Relaxed structures: Ba2CdBi2

One point defect at a time was put into Ba2CdBi2: Cd vacancy; Ba vacancy (7-fold site). The perfect cell has 30 atoms. Its lattice was held, and the atoms relaxed.

Ba2CdBi2 (Cmc21), relaxed in r2SCAN+D3(BJ):
{"group": "Cmc2_1", "cell": {"a": 5.012, "b": 18.633, "c": 8.439}, "sites": [["Ba", "4a", 0, 0.0286, 0.9979], ["Ba", "4a", 0, 0.2063, 0.6669], ["Bi", "4a", 0, 0.1699, 0.2593], ["Bi", "4a", 0, 0.4335, 0.2084], ["Cd", "4a", 0, 0.4089, 0.844]]}

A neutral Cd vacancy in Ba2CdBi2 (Cmc21), 30-atom cell, relaxed in r2SCAN:
29
Lattice="5.0287 0 -8.5599 -7.5431 9.3712 0 7.5431 9.3712 0" pbc="T T T"
Ba 7.5 8.868 -8.519
Cd 0.029 10.985 -7.269
Cd 5.008 11.135 -7.19
Cd 10.046 11.057 -7.229
Bi 5.053 3.063 -6.541
Bi 7.563 12.535 -6.49
Bi 0.002 8.041 -6.304
Bi 2.468 12.443 -6.35
Bi 10.054 8.14 -6.058
Bi 5.015 8.154 -6.016
Ba 5.009 14.853 -5.762
Ba 2.553 5.454 -5.667
Ba 7.521 5.476 -5.726
Ba -2.337 9.744 -4.201
Ba 7.538 9.901 -4.247
Ba 2.308 9.67 -4.147
Cd 5.02 7.643 -2.905
Cd 2.528 17.032 -2.932
Bi -2.486 6.317 -2.37
Bi 2.521 6.284 -2.254
Bi 0.002 15.608 -2.274
Bi -4.996 10.643 -1.831
Bi 4.994 10.63 -1.8
Bi -0.005 10.842 -1.651
Ba -0.002 3.964 -1.468
Ba 2.563 13.324 -1.443
Ba -2.538 13.309 -1.305
Ba -2.446 8.835 -0.01
Ba -0.027 18.251 -0.014

A neutral Cd vacancy in Ba2CdBi2 (Cmc21), 30-atom cell, relaxed in PBEsol:
29
Lattice="4.9802 0 -8.3848 -7.4702 9.2009 0 7.4702 9.2009 0" pbc="T T T"
Ba 7.423 8.731 -8.334
Cd 0.033 10.775 -7.112
Cd 9.946 10.853 -7.078
Cd 4.956 10.921 -7.01
Bi 5.008 3.007 -6.407
Bi 7.489 12.318 -6.349
Bi 0.001 7.849 -6.193
Bi 2.439 12.217 -6.182
Bi 4.963 7.992 -5.888
Bi 9.957 7.974 -5.942
Ba 4.952 14.569 -5.685
Ba 2.539 5.332 -5.563
Ba 7.443 5.366 -5.622
Ba 7.47 9.705 -4.156
Ba 2.268 9.463 -4.051
Ba -2.31 9.556 -4.116
Cd 2.507 16.73 -2.86
Cd 4.972 7.512 -2.825
Bi -2.429 6.218 -2.343
Bi 2.474 6.175 -2.201
Bi 0.003 15.307 -2.212
Bi -4.94 10.469 -1.807
Bi 4.94 10.453 -1.781
Bi -0.007 10.678 -1.62
Ba -0.003 3.894 -1.461
Ba 2.556 13.106 -1.432
Ba -2.522 13.089 -1.265
Ba -2.418 8.69 -0.006
Ba -0.027 17.94 -0.017

A neutral Cd vacancy in Ba2CdBi2 (Cmc21), 30-atom cell, relaxed in r2SCAN+D3(BJ):
29
Lattice="5.0116 0 -8.4388 -7.5174 9.3165 0 7.5174 9.3165 0" pbc="T T T"
Ba 7.467 8.827 -8.398
Cd 0.036 10.928 -7.154
Cd 10.008 10.998 -7.118
Cd 4.987 11.07 -7.062
Bi 5.036 3.051 -6.438
Bi 7.536 12.472 -6.38
Bi 0.003 7.977 -6.222
Bi 2.459 12.377 -6.216
Bi 10.018 8.084 -5.984
Bi 4.996 8.096 -5.933
Ba 7.491 5.445 -5.662
Ba 4.99 14.771 -5.726
Ba 2.549 5.417 -5.605
Ba 7.514 9.831 -4.184
Ba 2.291 9.591 -4.076
Ba -2.327 9.682 -4.14
Cd 2.521 16.929 -2.883
Cd 5.005 7.592 -2.847
Bi -2.465 6.279 -2.341
Bi 2.505 6.237 -2.206
Bi 0.005 15.506 -2.214
Bi -4.973 10.592 -1.814
Bi 4.974 10.574 -1.789
Bi -0.009 10.795 -1.635
Ba -0.004 3.938 -1.483
Ba 2.564 13.243 -1.453
Ba -2.532 13.235 -1.287
Ba -2.431 8.791 -0.01
Ba -0.028 18.166 -0.013

A neutral Ba vacancy (7-fold site) in Ba2CdBi2 (Cmc21), 30-atom cell, relaxed in r2SCAN:
29
Lattice="5.0287 0 -8.5599 -7.5431 9.3712 0 7.5431 9.3712 0" pbc="T T T"
Ba 2.538 8.813 -8.536
Ba 7.526 8.81 -8.434
Cd 0.031 11.07 -7.302
Cd 10.027 11.047 -7.176
Cd 5.038 11.047 -7.113
Bi 5.044 3.176 -6.758
Bi 2.508 12.52 -6.49
Bi 7.542 12.339 -6.182
Bi 0.006 8.137 -6.065
Bi 5.024 8.133 -6.008
Bi 10.071 8.133 -6.047
Ba 2.537 5.476 -5.776
Ba 5.029 14.893 -5.789
Ba 7.537 5.525 -5.587
Ba -2.511 9.968 -4.299
Ba 2.517 9.892 -4.197
Cd 5.208 7.8 -2.982
Cd 2.351 17.166 -3.036
Cd -0.027 7.657 -2.932
Bi -2.565 6.23 -2.31
Bi 2.537 6.276 -2.318
Bi 0.017 15.528 -2.131
Ba -0.001 3.718 -1.897
Bi -4.977 10.594 -1.794
Bi 0.001 10.623 -1.726
Bi 4.959 10.602 -1.716
Ba -2.553 13.279 -1.367
Ba 2.533 13.247 -1.199
Ba -0.003 18.281 -0.044

A neutral Ba vacancy (7-fold site) in Ba2CdBi2 (Cmc21), 30-atom cell, relaxed in PBEsol:
29
Lattice="4.9802 0 -8.3848 -7.4702 9.2009 0 7.4702 9.2009 0" pbc="T T T"
Ba 2.512 8.675 -8.364
Ba 7.457 8.666 -8.262
Cd 0.03 10.864 -7.143
Cd 4.986 10.848 -6.982
Cd 9.933 10.847 -7.028
Bi 4.997 3.135 -6.626
Bi 2.483 12.303 -6.357
Bi 0.006 7.972 -5.955
Bi 7.468 12.074 -5.984
Bi 4.977 7.964 -5.896
Bi 9.973 7.965 -5.935
Ba 2.505 5.367 -5.686
Ba 4.982 14.608 -5.695
Ba 7.467 5.411 -5.467
Ba -2.488 9.777 -4.215
Ba 2.496 9.702 -4.113
Cd 2.346 16.832 -2.953
Cd -0.031 7.539 -2.866
Cd 5.149 7.644 -2.901
Bi -2.541 6.106 -2.257
Bi 2.51 6.161 -2.275
Bi 0.02 15.225 -2.055
Ba 0.003 3.68 -1.864
Bi -4.94 10.417 -1.781
Bi 4.917 10.434 -1.701
Bi 0.003 10.46 -1.708
Ba -2.54 13.051 -1.358
Ba 2.517 13.018 -1.137
Ba -0.004 17.968 -0.041

A neutral Ba vacancy (7-fold site) in Ba2CdBi2 (Cmc21), 30-atom cell, relaxed in r2SCAN+D3(BJ):
29
Lattice="5.0116 0 -8.4388 -7.5174 9.3165 0 7.5174 9.3165 0" pbc="T T T"
Ba 2.529 8.775 -8.417
Ba 7.502 8.772 -8.311
Cd 0.031 11.013 -7.198
Cd 9.993 10.99 -7.062
Cd 5.021 10.989 -7
Bi 5.029 3.17 -6.656
Bi 2.498 12.459 -6.385
Bi 0.005 8.078 -5.993
Bi 10.034 8.08 -5.966
Bi 7.516 12.253 -6.035
Bi 5.011 8.079 -5.927
Ba 2.529 5.448 -5.723
Ba 5.011 14.808 -5.739
Ba 7.512 5.492 -5.52
Ba -2.496 9.903 -4.241
Ba 2.505 9.826 -4.139
Cd 2.352 17.047 -2.975
Cd -0.028 7.612 -2.881
Cd 5.186 7.743 -2.923
Bi -2.554 6.178 -2.259
Bi 2.525 6.229 -2.269
Bi 0.017 15.423 -2.07
Ba 0 3.695 -1.907
Bi -4.968 10.537 -1.796
Bi 0.002 10.576 -1.71
Bi 4.946 10.552 -1.711
Ba -2.551 13.199 -1.374
Ba 2.529 13.168 -1.178
Ba -0.004 18.191 -0.046
